Relaxed structures: La2CoRh2Ni

A uniaxial stress strained La2CoRh2Ni along [010]. Positive strain is tensile. Indices refer to the conventional cell of the ordered crystal (C2/m). On the hexagonal axes of the simpler crystal in which Co and Rh aren't told apart, [010] is of the type <11-20>. The atoms and the rest of the lattice relaxed, so that the only stress is the imposed one.

La2CoRh2Ni (C2/m), relaxed in r2SCAN:
{"group": "C2/m", "cell": {"a": 8.91, "b": 5.501, "c": 5.138, "beta": 124.51}, "sites": [["Co", "2c", 0, 0, 0.5], ["La", "4i", 0.1316, 0.5, 0.3805], ["Ni", "2a", 0, 0, 0], ["Rh", "4e", 0.25, 0.25, 0]]}

La2CoRh2Ni (C2/m), -0.8% uniaxial strain along [010], relaxed in r2SCAN:
{"group": "C2/m", "cell": {"a": 8.945, "b": 5.458, "c": 5.14, "beta": 124.41}, "sites": [["Co", "2c", 0, 0, 0.5], ["La", "4i", 0.1304, 0.5, 0.3796], ["Ni", "2a", 0, 0, 0], ["Rh", "4e", 0.25, 0.25, 0]]}

La2CoRh2Ni (C2/m), -0.8% uniaxial strain along [010], relaxed in PBEsol:
{"group": "C2/m", "cell": {"a": 8.896, "b": 5.374, "c": 5.106, "beta": 124.56}, "sites": [["Co", "2c", 0, 0, 0.5], ["La", "4i", 0.1285, 0.5, 0.3784], ["Ni", "2a", 0, 0, 0], ["Rh", "4e", 0.25, 0.25, 0]]}

La2CoRh2Ni (C2/m), +0.8% uniaxial strain along [010], relaxed in r2SCAN:
{"group": "C2/m", "cell": {"a": 8.872, "b": 5.546, "c": 5.137, "beta": 124.64}, "sites": [["Co", "2c", 0, 0, 0.5], ["La", "4i", 0.1328, 0.5, 0.3815], ["Ni", "2a", 0, 0, 0], ["Rh", "4e", 0.25, 0.25, 0]]}

La2CoRh2Ni (C2/m), +0.8% uniaxial strain along [010], relaxed in PBEsol:
{"group": "C2/m", "cell": {"a": 8.831, "b": 5.46, "c": 5.101, "beta": 124.78}, "sites": [["Co", "2c", 0, 0, 0.5], ["La", "4i", 0.1305, 0.5, 0.38], ["Ni", "2a", 0, 0, 0], ["Rh", "4e", 0.25, 0.25, 0]]}

La2CoRh2Ni (C2/m), +1.6% uniaxial strain along [010], relaxed in r2SCAN:
{"group": "C2/m", "cell": {"a": 8.836, "b": 5.59, "c": 5.137, "beta": 124.75}, "sites": [["Co", "2c", 0, 0, 0.5], ["La", "4i", 0.1339, 0.5, 0.3824], ["Ni", "2a", 0, 0, 0], ["Rh", "4e", 0.25, 0.25, 0]]}

La2CoRh2Ni (C2/m), +1.6% uniaxial strain along [010], relaxed in PBEsol:
{"group": "C2/m", "cell": {"a": 8.796, "b": 5.504, "c": 5.1, "beta": 124.9}, "sites": [["Co", "2c", 0, 0, 0.5], ["La", "4i", 0.1315, 0.5, 0.3809], ["Ni", "2a", 0, 0, 0], ["Rh", "4e", 0.25, 0.25, 0]]}

La2CoRh2Ni (C2/m), +1.6% uniaxial strain along [010], relaxed in HSE06:
{"group": "C2/m", "cell": {"a": 8.761, "b": 5.587, "c": 5.099, "beta": 124.23}, "sites": [["Co", "2c", 0, 0, 0.5], ["La", "4i", 0.1357, 0.5, 0.382], ["Ni", "2a", 0, 0, 0], ["Rh", "4e", 0.25, 0.25, 0]]}

La2CoRh2Ni (C2/m), +1.6% uniaxial strain along [010], other dimensions held, relaxed in r2SCAN:
{"group": "C2/m", "cell": {"a": 8.909, "b": 5.59, "c": 5.138, "beta": 124.52}, "sites": [["Co", "2c", 0, 0, 0.5], ["La", "4i", 0.1334, 0.5, 0.3821], ["Ni", "2a", 0, 0, 0], ["Rh", "4e", 0.25, 0.25, 0]]}

La2CoRh2Ni (C2/m), +1.6% uniaxial strain along [010], other dimensions held, relaxed in PBEsol:
{"group": "C2/m", "cell": {"a": 8.864, "b": 5.504, "c": 5.103, "beta": 124.67}, "sites": [["Co", "2c", 0, 0, 0.5], ["La", "4i", 0.1311, 0.5, 0.3806], ["Ni", "2a", 0, 0, 0], ["Rh", "4e", 0.25, 0.25, 0]]}
